Relaxed structures from a DFT study of interstitial C at the metastable form of the coincidence interface of Al3Sc(111) with N-terminated wurtzite AlN(000-1)

They can include metastable forms and reference structures, such as a clean host or a free molecule. Learned potentials proposed many of the starting structures, and made any amorphous part.

A slab (Al133CN52Sc27, net moment 0.2 μB), relaxed in r2SCAN with the first 42 atoms held:
213
Lattice="11.5584 0 0 -5.7792 10.0099 0 0 0 37.69" pbc="T T F"
N 8.051 0.807 13.53
N -0.331 1.564 13.531
Al 9.42 2.101 13.467
N 8.975 3.933 13.534
N 4.977 0.054 13.588
N 2.796 2.352 13.649
N 5.889 3.166 13.575
N 0.543 4.616 13.584
N 3.635 5.432 13.571
N -1.694 6.969 13.589
N 1.389 7.705 13.645
N 4.478 8.525 13.577
N -3.926 9.286 13.589
N 6.724 6.248 13.651
Al 3.196 0.533 14.184
Al 6.301 1.373 14.181
Al 0.986 2.839 14.209
Al 4.128 3.683 14.192
Al 7.207 4.435 14.203
Al -1.216 5.163 14.187
Al 1.875 5.885 14.189
Al 4.902 6.737 14.185
Al -3.457 7.501 14.184
Al -0.384 8.271 14.18
Al 2.717 9.033 14.196
Al 5.828 9.775 14.185
Al -2.169 7.077 16.733
Al -3.611 9.604 16.727
Al -0.705 9.588 16.729
Al 6.504 2.029 16.802
Al 0.692 2.117 16.83
Sc 3.564 2.085 16.826
Al 5.026 4.549 16.766
Al 7.94 4.536 16.832
Al -0.761 4.61 16.803
Al 2.16 4.64 16.764
Sc 6.538 7.043 16.824
Sc 0.753 7.132 16.829
Al 3.672 7.075 16.76
Al 2.222 9.6 16.828
Al 5.111 9.616 16.797
Sc 9.395 2.08 16.916
C 2.239 4.094 6.168
N 3.563 3.728 6.268
N 1.914 5.431 6.277
N 1.221 3.105 6.366
N 3.23 0.464 6.538
N 7.166 4.415 6.529
N 4.997 6.769 6.532
N -0.361 8.226 6.52
N 2.782 9.036 6.539
N -5.663 9.849 6.538
N 6.323 1.283 6.578
N -1.347 5.2 6.579
N -3.488 7.48 6.563
Al 4.991 0.006 6.833
Al 8.094 0.793 6.83
Al -0.346 1.575 6.83
N 9.44 2.133 6.776
Al 8.921 3.947 6.843
Al 6.717 6.172 6.849
Al 4.56 8.558 6.82
Al 2.802 2.143 6.934
Al 6.071 3.04 6.877
Al 0.313 4.707 6.947
Al 3.734 5.539 6.88
Al -1.676 6.974 6.869
Al 1.383 7.941 6.861
Al -3.924 9.305 6.862
N 1.427 7.676 8.748
N 4.982 0.014 8.843
N -0.272 1.629 8.8
Al 9.439 2.112 8.801
N 2.774 2.336 8.82
N 5.798 3.145 8.758
N 0.527 4.665 8.832
N 3.636 5.43 8.79
N 6.759 6.238 8.815
N -1.724 6.995 8.84
N 4.541 8.53 8.822
N -3.903 9.255 8.831
N 8.091 0.804 8.909
N 8.943 3.909 8.939
Al 6.287 1.325 9.185
Al 7.157 4.434 9.213
Al -1.273 5.197 9.234
Al 4.982 6.744 9.224
Al -0.36 8.239 9.23
Al 2.761 9.001 9.198
Al 5.882 9.799 9.197
Al 3.215 0.519 9.251
Al 1.02 2.889 9.296
Al 4.068 3.64 9.288
Al 1.865 5.928 9.288
Al -3.479 7.487 9.306
N 3.194 0.553 11.205
N 6.275 1.356 11.153
N 1.02 2.871 11.204
N 4.082 3.644 11.203
N 7.151 4.443 11.172
N -1.225 5.202 11.181
N 1.863 5.939 11.204
N 4.964 6.723 11.184
N -3.478 7.484 11.234
N -0.346 8.251 11.193
N 2.723 8.981 11.164
N 5.866 9.784 11.158
Al 8.048 0.786 11.494
N 9.435 2.096 11.462
Al 8.956 3.943 11.502
Al 4.982 0.048 11.625
Al -0.302 1.566 11.579
Al -1.687 6.976 11.649
Al 4.509 8.52 11.624
Al -3.925 9.285 11.647
Al 2.783 2.345 11.68
Al 5.868 3.139 11.653
Al 0.528 4.655 11.661
Al 3.644 5.441 11.654
Al 6.727 6.223 11.666
Al 1.408 7.724 11.674
Sc 0.758 0.44 19.228
Al 3.628 0.398 19.17
Sc 6.516 0.378 19.222
Al 9.421 0.394 19.204
Al -0.711 2.944 19.206
Al 2.159 2.945 19.174
Al 5.071 2.906 19.155
Al 7.927 2.907 19.206
Sc -2.197 5.431 19.224
Al 0.717 5.419 19.154
Sc 3.62 5.42 19.228
Al 6.493 5.391 19.174
Al -3.596 7.937 19.172
Al -0.732 7.923 19.171
Al 2.206 7.921 19.174
Al 5.073 7.933 19.153
Al -0.702 1.249 21.568
Al 5.065 1.242 21.563
Al 7.952 1.24 21.565
Al 2.18 1.252 21.568
Sc 6.503 3.746 21.554
Al -2.163 3.76 21.567
Sc 0.733 3.761 21.551
Al 3.619 3.755 21.567
Al 5.066 6.247 21.565
Al -3.608 6.255 21.561
Al -0.718 6.258 21.555
Al 2.183 6.253 21.561
Sc 3.632 8.749 21.551
Al -5.038 8.76 21.563
Sc -2.157 8.755 21.552
Al 0.733 8.753 21.56
Al 0.736 2.078 23.924
Sc 3.626 2.08 23.95
Al 6.511 2.08 23.92
Sc 9.402 2.083 23.93
Al -0.711 4.587 23.922
Al 2.179 4.587 23.921
Al 5.074 4.581 23.924
Al 7.956 4.582 23.922
Al -2.156 7.093 23.927
Sc 0.729 7.088 23.93
Al 3.629 7.08 23.913
Sc 6.52 7.085 23.936
Al -3.592 9.588 23.933
Al -0.718 9.586 23.927
Al 2.172 9.59 23.915
Al 5.077 9.589 23.922
Sc 0.735 0.41 26.295
Al 3.63 0.402 26.337
Sc 6.509 0.413 26.255
Al 9.398 0.431 26.286
Al -0.714 2.92 26.289
Al 2.177 2.916 26.303
Al 5.083 2.91 26.31
Al 7.959 2.918 26.301
Sc -2.148 5.424 26.26
Al 0.732 5.429 26.302
Sc 3.641 5.419 26.277
Al 6.527 5.417 26.313
Al -3.58 7.93 26.322
Al -0.717 7.922 26.332
Al 2.158 7.915 26.274
Al 5.081 7.921 26.281
Al 8.019 1.272 28.635
Al 9.37 3.743 28.605
Sc 0.714 3.761 28.648
Al 2.245 6.202 28.602
Sc 3.607 8.737 28.569
Al -0.701 1.234 28.671
Al 2.147 1.239 28.693
Al 5.151 1.196 28.749
Sc 6.489 3.737 28.691
Al 3.633 3.763 28.667
Al -3.574 6.246 28.679
Al 5.08 6.246 28.691
Al -0.73 6.269 28.714
Al 0.736 8.714 28.652
Al -5.047 8.773 28.717
Sc -2.179 8.779 28.808
Al 0.965 7.033 30.806
Al 9.548 2.246 30.913
Al 0.753 2.09 31.036
Sc 3.625 2.087 30.969
Al 2.275 4.604 31.003
Al 8.296 4.694 30.997
Al 3.686 7.122 31.034
Sc 6.64 7.062 31.045
Al 5.016 9.644 31.042
Sc 2.032 9.78 31.048
Al 4.961 4.712 31.09
Al -3.846 9.746 31.152

A slab (Al133N52Sc27, net moment 6.4 μB), relaxed in r2SCAN with the first 42 atoms held:
212
Lattice="11.5584 0 0 -5.7792 10.0099 0 0 0 37.69" pbc="T T F"
N 8.051 0.807 13.53
N -0.331 1.564 13.531
Al 9.42 2.101 13.467
N 8.975 3.933 13.534
N 4.977 0.054 13.588
N 2.796 2.352 13.649
N 5.889 3.166 13.575
N 0.543 4.616 13.584
N 3.635 5.432 13.571
N -1.694 6.969 13.589
N 1.389 7.705 13.645
N 4.478 8.525 13.577
N -3.926 9.286 13.589
N 6.724 6.248 13.651
Al 3.196 0.533 14.184
Al 6.301 1.373 14.181
Al 0.986 2.839 14.209
Al 4.128 3.683 14.192
Al 7.207 4.435 14.203
Al -1.216 5.163 14.187
Al 1.875 5.885 14.189
Al 4.902 6.737 14.185
Al -3.457 7.501 14.184
Al -0.384 8.271 14.18
Al 2.717 9.033 14.196
Al 5.828 9.775 14.185
Al -2.169 7.077 16.733
Al -3.611 9.604 16.727
Al -0.705 9.588 16.729
Al 6.504 2.029 16.802
Al 0.692 2.117 16.83
Sc 3.564 2.085 16.826
Al 5.026 4.549 16.766
Al 7.94 4.536 16.832
Al -0.761 4.61 16.803
Al 2.16 4.64 16.764
Sc 6.538 7.043 16.824
Sc 0.753 7.132 16.829
Al 3.672 7.075 16.76
Al 2.222 9.6 16.828
Al 5.111 9.616 16.797
Sc 9.395 2.08 16.916
N 3.2 0.563 6.518
N 4.085 3.637 6.541
N -1.252 5.17 6.548
N 1.852 5.948 6.542
N 4.961 6.726 6.502
N -3.473 7.489 6.534
N -0.371 8.265 6.543
N 6.318 1.324 6.629
N 0.969 2.861 6.554
N 7.197 4.417 6.555
N 2.746 9.041 6.601
N 5.861 9.796 6.564
N 9.413 2.096 6.817
Al 2.71 2.315 6.833
Al 0.484 4.619 6.84
Al 6.681 6.234 6.848
Al 4.482 8.477 6.844
Al 4.956 0.104 6.852
Al 8.063 0.791 6.868
Al -0.344 1.624 6.876
Al 5.882 3.072 6.876
Al 9.018 3.917 6.872
Al 3.678 5.478 6.857
Al -1.681 6.913 6.861
Al 1.448 7.79 6.869
Al -3.869 9.328 6.861
N 4.965 0.007 8.822
Al 9.419 2.096 8.836
N 2.799 2.368 8.802
N 5.849 3.189 8.81
N 0.551 4.676 8.81
N 3.616 5.431 8.804
N 6.776 6.218 8.789
N -1.709 7.015 8.802
N 1.378 7.706 8.805
N 4.55 8.522 8.816
N -3.932 9.265 8.802
N -0.32 1.557 8.888
N 8.944 3.93 8.889
N 8.077 0.806 8.976
Al 3.199 0.555 9.21
Al 6.282 1.339 9.165
Al 1.014 2.877 9.199
Al -1.235 5.2 9.19
Al 4.977 6.725 9.203
Al 2.748 9.004 9.183
Al 4.078 3.653 9.292
Al 7.184 4.441 9.295
Al 1.849 5.939 9.293
Al -3.473 7.493 9.289
Al -0.369 8.26 9.297
Al 5.864 9.772 9.293
N 6.257 1.359 11.148
N 3.184 0.557 11.181
N 1.018 2.872 11.166
N 4.086 3.647 11.209
N 7.172 4.453 11.206
N -1.221 5.208 11.154
N 1.862 5.945 11.211
N 4.971 6.716 11.17
N -3.473 7.487 11.213
N -0.361 8.261 11.22
N 2.729 8.976 11.163
N 5.869 9.763 11.201
Al 8.045 0.79 11.449
N 9.43 2.112 11.455
Al 4.969 0.062 11.638
Al -0.302 1.573 11.551
Al 8.973 3.958 11.551
Al 0.536 4.647 11.646
Al 4.502 8.507 11.641
Al 2.772 2.353 11.661
Al 5.866 3.139 11.656
Al 3.642 5.44 11.652
Al 6.729 6.233 11.684
Al -1.688 6.972 11.661
Al 1.409 7.727 11.676
Al -3.916 9.286 11.663
Sc 0.757 0.441 19.227
Al 3.627 0.398 19.17
Sc 6.516 0.378 19.221
Al 9.42 0.395 19.204
Al -0.712 2.944 19.205
Al 2.159 2.945 19.174
Al 5.071 2.906 19.155
Al 7.927 2.907 19.206
Sc -2.197 5.431 19.223
Al 0.717 5.419 19.154
Sc 3.62 5.42 19.227
Al 6.493 5.392 19.174
Al -3.596 7.937 19.171
Al -0.731 7.923 19.171
Al 2.206 7.921 19.174
Al 5.074 7.933 19.153
Al -0.702 1.249 21.567
Al 5.066 1.242 21.562
Al 7.952 1.24 21.564
Al 2.181 1.252 21.567
Sc 6.503 3.746 21.553
Al -2.163 3.76 21.566
Sc 0.733 3.761 21.551
Al 3.619 3.755 21.567
Al 5.066 6.247 21.564
Al -3.608 6.255 21.561
Al -0.718 6.258 21.554
Al 2.183 6.253 21.56
Sc 3.632 8.749 21.551
Al -5.038 8.761 21.562
Sc -2.157 8.756 21.551
Al 0.733 8.753 21.559
Al 0.736 2.079 23.924
Sc 3.626 2.081 23.949
Al 6.511 2.08 23.919
Sc 9.402 2.084 23.93
Al -0.712 4.587 23.922
Al 2.179 4.588 23.921
Al 5.074 4.581 23.924
Al 7.956 4.582 23.921
Al -2.156 7.093 23.927
Sc 0.729 7.089 23.93
Al 3.629 7.08 23.913
Sc 6.52 7.085 23.936
Al -3.592 9.588 23.933
Al -0.718 9.586 23.926
Al 2.172 9.591 23.915
Al 5.077 9.589 23.922
Sc 0.735 0.41 26.294
Al 3.63 0.403 26.336
Sc 6.509 0.413 26.254
Al 9.397 0.431 26.285
Al -0.714 2.92 26.288
Al 2.178 2.916 26.302
Al 5.083 2.911 26.309
Al 7.959 2.918 26.3
Sc -2.148 5.424 26.261
Al 0.732 5.429 26.302
Sc 3.641 5.419 26.276
Al 6.527 5.418 26.312
Al -3.58 7.93 26.322
Al -0.717 7.922 26.332
Al 2.158 7.915 26.274
Al 5.081 7.921 26.281
Al 8.019 1.272 28.634
Al 9.37 3.743 28.605
Sc 0.714 3.761 28.647
Al 2.245 6.203 28.601
Sc 3.606 8.738 28.569
Al -0.701 1.234 28.67
Al 2.146 1.239 28.692
Al 5.151 1.197 28.749
Sc 6.489 3.737 28.69
Al 3.633 3.764 28.666
Al -3.574 6.246 28.68
Al 5.08 6.246 28.69
Al -0.73 6.269 28.714
Al 0.736 8.715 28.652
Al -5.047 8.774 28.716
Sc -2.179 8.779 28.807
Al 0.964 7.034 30.806
Al 9.547 2.247 30.913
Al 0.753 2.09 31.035
Sc 3.624 2.087 30.968
Al 2.274 4.604 31.003
Al 8.293 4.693 30.998
Al 3.685 7.123 31.034
Sc 6.639 7.062 31.045
Al 5.016 9.645 31.042
Sc 2.032 9.781 31.048
Al 4.959 4.713 31.088
Al -3.846 9.747 31.151

A slab (Al133CN52Sc27, net moment 6.4 μB), relaxed in r2SCAN with the first 42 atoms held:
213
Lattice="11.5584 0 0 -5.7792 10.0099 0 0 0 37.69" pbc="T T F"
N 8.051 0.807 13.53
N -0.331 1.564 13.531
Al 9.42 2.101 13.467
N 8.975 3.933 13.534
N 4.977 0.054 13.588
N 2.796 2.352 13.649
N 5.889 3.166 13.575
N 0.543 4.616 13.584
N 3.635 5.432 13.571
N -1.694 6.969 13.589
N 1.389 7.705 13.645
N 4.478 8.525 13.577
N -3.926 9.286 13.589
N 6.724 6.248 13.651
Al 3.196 0.533 14.184
Al 6.301 1.373 14.181
Al 0.986 2.839 14.209
Al 4.128 3.683 14.192
Al 7.207 4.435 14.203
Al -1.216 5.163 14.187
Al 1.875 5.885 14.189
Al 4.902 6.737 14.185
Al -3.457 7.501 14.184
Al -0.384 8.271 14.18
Al 2.717 9.033 14.196
Al 5.828 9.775 14.185
Al -2.169 7.077 16.733
Al -3.611 9.604 16.727
Al -0.705 9.588 16.729
Al 6.504 2.029 16.802
Al 0.692 2.117 16.83
Sc 3.564 2.085 16.826
Al 5.026 4.549 16.766
Al 7.94 4.536 16.832
Al -0.761 4.61 16.803
Al 2.16 4.64 16.764
Sc 6.538 7.043 16.824
Sc 0.753 7.132 16.829
Al 3.672 7.075 16.76
Al 2.222 9.6 16.828
Al 5.111 9.616 16.797
Sc 9.395 2.08 16.916
N 3.197 0.56 6.543
N 4.081 3.641 6.535
N 1.849 5.937 6.541
N 4.965 6.726 6.502
N -3.476 7.491 6.543
N -0.372 8.258 6.521
N 6.308 1.322 6.555
N 0.954 2.855 6.592
N 7.194 4.409 6.555
N -1.257 5.18 6.567
N 2.743 9.027 6.561
N 5.852 9.805 6.618
Al 5.027 0.025 6.837
N 9.418 2.099 6.816
Al -1.645 6.962 6.844
Al 4.573 8.498 6.846
Al 8.044 0.843 6.875
Al -0.34 1.572 6.861
Al 2.69 2.372 6.865
Al 5.874 3.063 6.859
Al 9.017 3.919 6.877
Al 0.475 4.614 6.851
Al 3.677 5.483 6.854
Al 6.685 6.227 6.853
Al 1.35 7.754 6.86
Al -3.972 9.305 6.879
N 4.938 0.047 8.811
Al 9.409 2.093 8.835
N 2.8 2.338 8.799
N 5.852 3.176 8.799
N 0.547 4.694 8.817
N 3.613 5.411 8.801
N 6.763 6.225 8.794
N -1.725 6.995 8.815
N 1.422 7.725 8.798
N 4.479 8.504 8.818
N -3.885 9.273 8.816
N 8.06 0.766 8.89
N 8.932 3.927 8.89
N -0.351 1.591 8.969
Al 6.275 1.336 9.184
Al 0.999 2.884 9.186
Al -1.245 5.202 9.196
Al 4.957 6.719 9.204
Al -0.378 8.264 9.207
Al 5.85 9.776 9.173
Al 3.201 0.551 9.297
Al 4.082 3.639 9.289
Al 7.175 4.444 9.291
Al 1.856 5.946 9.293
Al -3.467 7.489 9.296
Al 2.735 8.998 9.297
N 6.266 1.353 11.15
N 3.184 0.56 11.219
N 1.027 2.88 11.163
N 4.085 3.642 11.205
N 7.165 4.452 11.204
N -1.225 5.2 11.16
N 1.861 5.949 11.211
N 4.964 6.714 11.17
N -3.479 7.484 11.22
N -0.361 8.263 11.181
N 2.719 8.991 11.211
N 5.865 9.748 11.152
Al 8.03 0.79 11.545
Al -0.317 1.567 11.458
N 9.405 2.106 11.456
Al 4.971 0.05 11.641
Al 8.966 3.957 11.553
Al 0.534 4.646 11.644
Al -1.687 6.975 11.644
Al 4.513 8.511 11.639
Al 2.766 2.359 11.68
Al 5.865 3.14 11.658
Al 3.638 5.439 11.653
Al 6.725 6.234 11.682
Al 1.392 7.724 11.68
Al -3.935 9.283 11.658
Sc 0.757 0.441 19.23
Al 3.627 0.398 19.17
Sc 6.516 0.377 19.223
Al 9.421 0.395 19.203
Al -0.712 2.943 19.206
Al 2.159 2.944 19.174
Al 5.069 2.905 19.154
Al 7.927 2.906 19.205
Sc -2.197 5.43 19.225
Al 0.717 5.419 19.154
Sc 3.619 5.419 19.227
Al 6.492 5.391 19.171
Al -3.595 7.937 19.169
Al -0.731 7.922 19.171
Al 2.207 7.921 19.173
Al 5.073 7.934 19.152
Sc 6.502 3.746 21.546
Al -0.701 1.25 21.571
Al 5.064 1.241 21.564
Al 7.951 1.239 21.566
Al 2.179 1.252 21.572
Al -2.164 3.76 21.568
Sc 0.732 3.76 21.552
Al 3.618 3.754 21.568
Al 5.064 6.247 21.563
Al -3.608 6.255 21.559
Al -0.717 6.257 21.556
Al 2.182 6.251 21.561
Sc 3.633 8.75 21.552
Al -5.038 8.762 21.563
Sc -2.159 8.755 21.55
Al 0.732 8.751 21.56
Al 0.733 2.08 23.937
Al 6.512 2.077 23.911
Sc 9.405 2.081 23.93
Al -0.708 4.587 23.928
Al 2.176 4.584 23.921
Al 5.075 4.577 23.918
Al 7.955 4.584 23.916
Al -2.156 7.093 23.924
Sc 0.728 7.088 23.93
Al 3.626 7.075 23.911
Sc 6.518 7.089 23.926
Al -3.592 9.588 23.945
Al -0.719 9.584 23.929
Al 2.177 9.585 23.92
Al 5.078 9.589 23.932
Sc 3.62 2.078 23.953
Sc 0.721 0.416 26.331
Al 3.632 0.405 26.343
Sc 6.526 0.41 26.265
Al 9.399 0.427 26.278
Al -0.725 2.933 26.299
Al 2.161 2.916 26.316
Al 5.086 2.894 26.285
Al 7.967 2.928 26.268
Sc -2.152 5.437 26.265
Al 0.734 5.428 26.308
Sc 3.645 5.404 26.275
Al 6.532 5.429 26.286
Al -3.583 7.935 26.319
Al -0.716 7.931 26.329
Al 2.167 7.901 26.273
Al 5.075 7.917 26.271
Al 8.016 1.3 28.638
Sc 6.484 3.728 28.599
Al 9.364 3.784 28.605
Al 2.264 6.197 28.604
Sc 3.619 8.746 28.581
Al 2.147 1.249 28.735
Al -0.698 1.283 28.72
Al 3.646 3.745 28.659
Sc 0.713 3.777 28.687
Al -3.551 6.23 28.714
Al 5.094 6.235 28.67
Al -0.726 6.28 28.719
Al 0.735 8.698 28.658
Al -5.023 8.75 28.692
Al 5.203 1.162 28.763
Sc -2.173 8.78 28.799
C 9.404 0.645 30.043
Al 0.969 6.979 30.812
Sc 3.723 2.062 30.966
Al 9.831 2.488 30.963
Al 8.04 4.522 31.019
Al 2.356 4.578 31.027
Al 5.048 4.69 31.045
Al 3.695 7.066 31.041
Sc 6.632 7.104 31.031
Al 5.032 9.59 31.094
Al -3.826 9.774 31.128
Sc 2.014 9.755 31.069
Al 0.87 2.179 31.205

A slab (Al133CN52Sc27, net moment 6.4 μB), relaxed in r2SCAN with the first 42 atoms held:
213
Lattice="11.5584 0 0 -5.7792 10.0099 0 0 0 37.69" pbc="T T F"
N 8.051 0.807 13.53
N -0.331 1.564 13.531
Al 9.42 2.101 13.467
N 8.975 3.933 13.534
N 4.977 0.054 13.588
N 2.796 2.352 13.649
N 5.889 3.166 13.575
N 0.543 4.616 13.584
N 3.635 5.432 13.571
N -1.694 6.969 13.589
N 1.389 7.705 13.645
N 4.478 8.525 13.577
N -3.926 9.286 13.589
N 6.724 6.248 13.651
Al 3.196 0.533 14.184
Al 6.301 1.373 14.181
Al 0.986 2.839 14.209
Al 4.128 3.683 14.192
Al 7.207 4.435 14.203
Al -1.216 5.163 14.187
Al 1.875 5.885 14.189
Al 4.902 6.737 14.185
Al -3.457 7.501 14.184
Al -0.384 8.271 14.18
Al 2.717 9.033 14.196
Al 5.828 9.775 14.185
Al -2.169 7.077 16.733
Al -3.611 9.604 16.727
Al -0.705 9.588 16.729
Al 6.504 2.029 16.802
Al 0.692 2.117 16.83
Sc 3.564 2.085 16.826
Al 5.026 4.549 16.766
Al 7.94 4.536 16.832
Al -0.761 4.61 16.803
Al 2.16 4.64 16.764
Sc 6.538 7.043 16.824
Sc 0.753 7.132 16.829
Al 3.672 7.075 16.76
Al 2.222 9.6 16.828
Al 5.111 9.616 16.797
Sc 9.395 2.08 16.916
N 3.197 0.56 6.543
N 4.081 3.641 6.535
N 1.849 5.937 6.541
N 4.965 6.726 6.503
N -3.476 7.491 6.543
N -0.371 8.258 6.521
N 6.308 1.321 6.555
N 0.954 2.856 6.59
N 7.194 4.409 6.555
N -1.257 5.18 6.567
N 2.743 9.027 6.561
N 5.852 9.805 6.616
Al 5.026 0.025 6.837
N 9.418 2.099 6.815
Al -1.644 6.962 6.844
Al 4.573 8.498 6.846
Al 8.044 0.843 6.875
Al -0.339 1.572 6.86
Al 2.69 2.372 6.864
Al 5.875 3.063 6.859
Al 9.017 3.919 6.876
Al 0.475 4.614 6.85
Al 3.677 5.483 6.854
Al 6.685 6.227 6.853
Al 1.35 7.754 6.86
Al -3.972 9.305 6.879
N 4.938 0.047 8.811
Al 9.409 2.093 8.835
N 2.799 2.338 8.799
N 5.852 3.176 8.799
N 0.547 4.694 8.817
N 3.613 5.412 8.801
N 6.763 6.225 8.794
N -1.725 6.995 8.815
N 1.422 7.725 8.798
N 4.48 8.504 8.817
N -3.885 9.273 8.816
N 8.061 0.766 8.89
N 8.933 3.927 8.89
N -0.35 1.591 8.966
Al 6.275 1.336 9.184
Al 0.999 2.884 9.187
Al -1.245 5.202 9.195
Al 4.957 6.719 9.204
Al -0.377 8.264 9.207
Al 5.85 9.776 9.174
Al 3.201 0.551 9.297
Al 4.082 3.639 9.288
Al 7.175 4.444 9.291
Al 1.856 5.946 9.293
Al -3.467 7.489 9.296
Al 2.736 8.998 9.297
N 6.266 1.353 11.15
N 3.184 0.56 11.219
N 1.027 2.88 11.163
N 4.085 3.642 11.204
N 7.165 4.452 11.204
N -1.225 5.2 11.16
N 1.861 5.949 11.211
N 4.964 6.714 11.17
N -3.479 7.484 11.219
N -0.361 8.263 11.181
N 2.719 8.991 11.211
N 5.865 9.748 11.152
Al 8.03 0.79 11.545
Al -0.316 1.567 11.462
N 9.405 2.106 11.456
Al 4.971 0.05 11.641
Al 8.966 3.957 11.552
Al 0.534 4.645 11.644
Al -1.687 6.975 11.643
Al 4.513 8.511 11.639
Al 2.766 2.359 11.68
Al 5.865 3.14 11.658
Al 3.639 5.439 11.653
Al 6.725 6.234 11.682
Al 1.392 7.724 11.68
Al -3.934 9.283 11.658
Sc 0.758 0.442 19.227
Al 3.628 0.4 19.17
Sc 6.517 0.379 19.223
Al 9.421 0.394 19.203
Al -0.71 2.944 19.205
Al 2.159 2.945 19.175
Al 5.072 2.906 19.154
Al 7.928 2.906 19.206
Sc -2.196 5.432 19.221
Al 0.719 5.42 19.154
Sc 3.62 5.419 19.231
Al 6.493 5.392 19.173
Al -3.596 7.938 19.169
Al -0.729 7.924 19.17
Al 2.207 7.921 19.173
Al 5.073 7.933 19.153
Al -0.715 6.26 21.55
Sc -2.158 8.757 21.546
Al -0.701 1.248 21.567
Al 5.063 1.244 21.567
Al 7.951 1.24 21.566
Al 2.181 1.254 21.572
Sc 6.501 3.746 21.553
Al -2.164 3.755 21.558
Sc 0.736 3.762 21.551
Al 3.619 3.753 21.575
Al 5.063 6.245 21.568
Al -3.613 6.256 21.552
Al 2.184 6.252 21.563
Sc 3.631 8.747 21.554
Al -5.04 8.764 21.561
Al 0.734 8.754 21.559
Al 0.74 2.079 23.919
Al 6.507 2.083 23.93
Sc 9.399 2.087 23.926
Al -0.704 4.582 23.912
Al 2.189 4.591 23.929
Al 5.069 4.577 23.944
Al 7.948 4.581 23.906
Al -2.157 7.097 23.907
Sc 0.734 7.09 23.925
Al 3.63 7.077 23.93
Sc 6.517 7.084 23.925
Al -3.588 9.591 23.926
Al -0.71 9.595 23.916
Al 2.18 9.592 23.925
Al 5.081 9.593 23.918
Sc 3.625 2.085 23.971
Sc -2.167 5.418 26.201
Sc 0.754 0.412 26.295
Al 3.652 0.4 26.341
Sc 6.524 0.408 26.277
Al 9.418 0.444 26.279
Al -0.707 2.912 26.281
Al 2.17 2.931 26.33
Al 7.933 2.917 26.294
Al 0.726 5.417 26.279
Sc 3.621 5.428 26.335
Al 6.505 5.396 26.304
Al -3.586 7.925 26.294
Al -0.732 7.936 26.266
Al 2.148 7.912 26.288
Al 5.092 7.915 26.273
Al 5.083 2.909 26.356
Al 9.381 3.727 28.528
Al -0.703 6.28 28.494
Al -3.595 6.249 28.595
Sc 3.632 8.746 28.556
Al -0.662 1.21 28.655
Al 2.188 1.222 28.694
Al 8.048 1.286 28.665
Sc 0.688 3.763 28.686
Al 3.628 3.76 28.739
Al 2.196 6.222 28.722
Al 5.102 6.23 28.697
Al 0.734 8.675 28.688
Al -5.015 8.763 28.702
Al 5.215 1.163 28.795
Sc 6.51 3.75 28.798
Sc -2.151 8.746 28.765
C 2.014 7.805 30.09
Al -2.028 5.404 30.735
Al 9.639 2.325 30.839
Al 0.606 6.452 30.855
Al 0.807 2.003 31.036
Sc 3.69 2.009 31.002
Sc 6.662 6.976 30.997
Al 5.089 9.609 31.025
Sc 2.119 9.726 31.043
Al 4.828 4.715 31.13
Al 3.694 7.162 31.071
Al -3.787 9.66 31.131
Al 2.2 4.418 31.19
